Relaxed structures from a DFT study of Mg on Al's site next to interstitial H in Al2O3 (R-3c)

They can include metastable forms, forms that only their symmetry keeps from distorting, and reference structures, such as a clean host or a free molecule. Many lattices were held, and may come from another functional. Learned potentials proposed many of the starting structures, and made any amorphous part.

A supercell with the defect (31 Al, 1 H, 1 Mg and 48 O atoms), relaxed in r2SCAN:
81
Lattice="4.7596 8.2438 0 9.5191 0 0 4.7596 -2.7479 -8.6642" pbc="T T T"
Al 14.305 -0.01 -8.458
Al 9.493 0.003 -8.434
Al 11.905 4.13 -8.423
Al 16.664 4.14 -8.419
O 5.689 -1.381 -7.584
O 10.455 -1.344 -7.572
O 7.849 -0.115 -7.584
O 10.073 1.509 -7.631
O 15.019 1.489 -7.593
O 8.018 2.78 -7.572
O 12.902 2.833 -7.615
O 10.252 4.011 -7.575
O 15.035 4.054 -7.587
O 12.637 5.623 -7.585
O 17.393 5.609 -7.568
O 12.718 -0.154 -7.55
Mg 11.781 1.435 -6.87
Al 7.145 1.379 -6.741
Al 9.523 5.495 -6.737
Al 14.288 5.525 -6.739
Al 7.139 -1.378 -6.261
Al 9.509 2.748 -6.259
Al 14.32 2.823 -6.327
Al 11.904 -1.359 -6.235
H 13.483 0.66 -6.247
O 13.499 1.292 -5.474
O 4.05 -1.48 -5.389
O 8.79 -1.494 -5.416
O 6.419 0.098 -5.399
O 11.169 0.081 -5.357
O 8.587 1.371 -5.407
O 6.407 2.638 -5.416
O 11.146 2.645 -5.371
O 8.789 4.237 -5.407
O 13.56 4.229 -5.416
O 10.98 5.493 -5.411
O 15.738 5.499 -5.408
Al 9.511 -0.016 -4.57
Al 7.137 4.123 -4.571
Al 11.901 4.108 -4.583
Al 4.833 -0.068 -4.458
Al 11.83 1.349 -4.108
Al 7.152 1.375 -4.094
Al 9.52 5.469 -4.089
Al 14.28 5.488 -4.088
O 3.315 0.013 -3.254
O 12.641 2.819 -3.299
O 12.625 5.37 -3.256
O 8.056 -0.012 -3.248
O 5.504 1.252 -3.232
O 10.224 1.25 -3.235
O 7.864 2.861 -3.25
O 5.683 4.115 -3.249
O 10.442 4.115 -3.236
O 7.868 5.382 -3.245
O 10.258 6.957 -3.221
O 14.999 6.969 -3.23
Al 4.752 2.748 -2.413
Al 9.508 2.742 -2.412
Al 7.144 6.873 -2.407
Al 11.912 6.858 -2.393
Al 4.769 0.011 -1.885
Al 9.519 -0.007 -1.924
Al 7.134 4.124 -1.922
Al 11.886 4.12 -1.941
O 1.656 -0.113 -1.084
O 6.421 -0.103 -1.072
O 4.032 1.491 -1.077
O 8.793 1.481 -1.09
O 10.981 2.738 -1.095
O 6.224 2.755 -1.065
O 4.008 4.002 -1.128
O 8.793 4.005 -1.088
O 6.412 5.605 -1.074
O 11.169 5.611 -1.088
O 8.6 6.884 -1.106
O 13.354 6.869 -1.081
Al 9.513 5.509 -0.263
Al 2.379 1.37 -0.236
Al 7.158 1.382 -0.218
Al 4.734 5.485 -0.244

A supercell with the defect (31 Al, 1 H, 1 Mg and 48 O atoms), relaxed in HSE06:
81
Lattice="4.7596 8.2438 0 9.5191 0 0 4.7596 -2.7479 -8.6642" pbc="T T T"
Al 14.306 -0.011 -8.457
Al 9.492 0.003 -8.434
Al 11.905 4.132 -8.422
Al 16.664 4.141 -8.417
O 5.69 -1.381 -7.584
O 10.456 -1.343 -7.572
O 7.848 -0.115 -7.584
O 10.071 1.509 -7.632
O 15.019 1.49 -7.594
O 8.018 2.78 -7.573
O 12.904 2.836 -7.617
O 10.253 4.011 -7.574
O 15.035 4.055 -7.587
O 12.638 5.624 -7.585
O 17.393 5.61 -7.568
O 12.719 -0.156 -7.549
Mg 11.78 1.436 -6.874
Al 7.145 1.379 -6.743
Al 9.523 5.495 -6.738
Al 14.288 5.526 -6.74
Al 7.139 -1.377 -6.259
Al 9.507 2.748 -6.258
Al 14.322 2.824 -6.328
Al 11.905 -1.359 -6.233
H 13.484 0.661 -6.246
O 13.501 1.29 -5.477
O 4.051 -1.481 -5.389
O 8.79 -1.494 -5.416
O 6.42 0.098 -5.398
O 11.169 0.081 -5.356
O 8.587 1.371 -5.407
O 6.407 2.638 -5.416
O 11.146 2.644 -5.37
O 8.789 4.237 -5.407
O 13.56 4.229 -5.417
O 10.98 5.493 -5.411
O 15.738 5.499 -5.408
Al 9.511 -0.017 -4.571
Al 7.137 4.122 -4.573
Al 11.9 4.107 -4.585
Al 4.834 -0.069 -4.458
Al 11.828 1.348 -4.106
Al 7.152 1.375 -4.093
Al 9.52 5.469 -4.088
Al 14.28 5.488 -4.087
O 3.315 0.013 -3.254
O 12.64 2.818 -3.299
O 12.624 5.37 -3.256
O 8.057 -0.013 -3.248
O 10.223 1.25 -3.234
O 5.504 1.252 -3.231
O 7.863 2.861 -3.25
O 5.683 4.115 -3.249
O 10.442 4.115 -3.235
O 7.868 5.381 -3.245
O 10.258 6.957 -3.22
O 14.999 6.969 -3.23
Al 4.751 2.749 -2.415
Al 9.507 2.742 -2.413
Al 7.145 6.873 -2.409
Al 11.912 6.858 -2.394
Al 4.769 0.012 -1.883
Al 9.52 -0.007 -1.923
Al 7.134 4.124 -1.92
Al 11.885 4.12 -1.94
O 1.656 -0.113 -1.084
O 6.422 -0.103 -1.071
O 4.032 1.491 -1.077
O 8.793 1.481 -1.09
O 10.981 2.738 -1.095
O 6.223 2.755 -1.065
O 4.007 4.001 -1.128
O 8.792 4.004 -1.088
O 6.412 5.606 -1.073
O 11.168 5.611 -1.089
O 8.601 6.885 -1.107
O 13.354 6.869 -1.081
Al 9.513 5.509 -0.265
Al 2.379 1.37 -0.237
Al 7.158 1.382 -0.218
Al 4.733 5.485 -0.246

A supercell with the defect (31 Al, 1 H, 1 Mg and 48 O atoms), relaxed in PBEsol:
81
Lattice="4.7596 8.2438 0 9.5191 0 0 4.7596 -2.7479 -8.6642" pbc="T T T"
Al 14.311 -0.008 -8.457
Al 9.493 0.002 -8.432
Al 11.905 4.131 -8.421
Al 16.663 4.141 -8.417
O 5.692 -1.381 -7.585
O 10.46 -1.342 -7.572
O 7.849 -0.116 -7.584
O 10.068 1.509 -7.628
O 15.02 1.491 -7.595
O 8.019 2.782 -7.57
O 12.902 2.833 -7.613
O 10.251 4.01 -7.575
O 15.033 4.052 -7.588
O 12.638 5.624 -7.585
O 17.391 5.614 -7.568
O 12.728 -0.147 -7.533
Mg 11.776 1.439 -6.875
Al 7.146 1.379 -6.743
Al 9.523 5.496 -6.738
Al 14.288 5.523 -6.741
Al 7.14 -1.377 -6.259
H 13.457 0.631 -6.271
Al 9.507 2.749 -6.255
Al 14.316 2.814 -6.322
Al 11.904 -1.361 -6.23
O 13.492 1.283 -5.48
O 4.05 -1.483 -5.388
O 8.791 -1.496 -5.416
O 6.421 0.099 -5.399
O 11.169 0.082 -5.36
O 8.586 1.372 -5.406
O 6.405 2.635 -5.414
O 11.146 2.644 -5.372
O 8.788 4.239 -5.407
O 13.56 4.229 -5.416
O 10.979 5.494 -5.411
O 15.737 5.498 -5.408
Al 9.512 -0.015 -4.571
Al 7.136 4.121 -4.573
Al 11.9 4.109 -4.586
Al 4.832 -0.065 -4.464
Al 11.837 1.349 -4.112
Al 7.152 1.375 -4.091
Al 9.52 5.471 -4.086
Al 14.28 5.488 -4.086
O 3.316 0.014 -3.254
O 12.641 2.821 -3.299
O 12.624 5.37 -3.256
O 8.058 -0.011 -3.247
O 10.225 1.249 -3.235
O 5.504 1.253 -3.231
O 7.863 2.863 -3.249
O 5.685 4.115 -3.248
O 10.444 4.116 -3.236
O 7.867 5.381 -3.244
O 10.257 6.958 -3.219
O 14.998 6.97 -3.23
Al 4.752 2.749 -2.415
Al 9.51 2.743 -2.416
Al 7.144 6.874 -2.41
Al 11.912 6.859 -2.395
Al 4.769 0.01 -1.885
Al 9.52 -0.005 -1.922
Al 7.136 4.125 -1.918
Al 11.887 4.12 -1.94
O 1.657 -0.114 -1.084
O 6.423 -0.103 -1.073
O 4.034 1.492 -1.078
O 8.794 1.485 -1.088
O 10.983 2.737 -1.097
O 6.226 2.756 -1.061
O 4.011 4.001 -1.127
O 8.795 4.004 -1.086
O 6.412 5.607 -1.072
O 11.172 5.612 -1.088
O 8.599 6.884 -1.105
O 13.354 6.871 -1.08
Al 9.516 5.511 -0.263
Al 2.38 1.369 -0.239
Al 7.158 1.381 -0.219
Al 4.733 5.487 -0.246

A supercell with the defect (31 Al, 1 H, 1 Mg and 48 O atoms), relaxed in RPBE:
81
Lattice="4.7596 8.2438 0 9.5191 0 0 4.7596 -2.7479 -8.6642" pbc="T T T"
Al 14.307 -0.009 -8.457
Al 9.492 0.001 -8.433
Al 11.905 4.13 -8.42
Al 16.664 4.141 -8.418
O 5.686 -1.381 -7.585
O 10.453 -1.342 -7.572
O 7.849 -0.113 -7.584
O 10.071 1.505 -7.628
O 15.022 1.487 -7.594
O 8.015 2.781 -7.571
O 12.898 2.832 -7.612
O 10.254 4.013 -7.574
O 15.035 4.058 -7.589
O 12.639 5.62 -7.585
O 17.394 5.608 -7.568
O 12.721 -0.149 -7.545
Mg 11.78 1.434 -6.876
Al 7.146 1.379 -6.743
Al 9.523 5.495 -6.739
Al 14.288 5.525 -6.741
Al 7.139 -1.377 -6.259
H 13.477 0.652 -6.252
Al 9.508 2.748 -6.256
Al 14.319 2.821 -6.324
Al 11.905 -1.36 -6.233
O 13.498 1.292 -5.474
O 4.048 -1.478 -5.389
O 8.788 -1.491 -5.416
O 6.417 0.096 -5.399
O 11.168 0.08 -5.362
O 8.59 1.371 -5.406
O 6.404 2.639 -5.414
O 11.146 2.646 -5.374
O 8.787 4.235 -5.407
O 13.558 4.227 -5.416
O 10.982 5.494 -5.411
O 15.741 5.499 -5.408
Al 9.512 -0.015 -4.573
Al 7.136 4.122 -4.573
Al 11.9 4.108 -4.586
Al 4.833 -0.068 -4.459
Al 11.834 1.349 -4.111
Al 7.152 1.375 -4.092
Al 9.52 5.469 -4.086
Al 14.28 5.488 -4.087
O 3.312 0.014 -3.254
O 12.643 2.816 -3.3
O 12.626 5.373 -3.257
O 8.054 -0.012 -3.248
O 5.506 1.256 -3.231
O 10.226 1.252 -3.236
O 7.864 2.859 -3.249
O 5.681 4.116 -3.248
O 10.44 4.115 -3.237
O 7.869 5.385 -3.245
O 10.259 6.952 -3.218
O 15.001 6.966 -3.23
Al 4.752 2.749 -2.415
Al 9.509 2.742 -2.415
Al 7.144 6.874 -2.41
Al 11.913 6.858 -2.395
Al 4.77 0.011 -1.883
Al 9.52 -0.006 -1.923
Al 7.135 4.125 -1.919
Al 11.886 4.119 -1.941
O 1.654 -0.111 -1.084
O 6.422 -0.099 -1.073
O 4.031 1.489 -1.078
O 8.791 1.48 -1.09
O 10.985 2.737 -1.097
O 6.228 2.756 -1.063
O 4.007 4.004 -1.128
O 8.792 4.008 -1.087
O 6.41 5.602 -1.071
O 11.169 5.608 -1.087
O 8.602 6.884 -1.105
O 13.358 6.87 -1.08
Al 9.514 5.51 -0.263
Al 2.379 1.369 -0.239
Al 7.158 1.383 -0.219
Al 4.733 5.485 -0.246
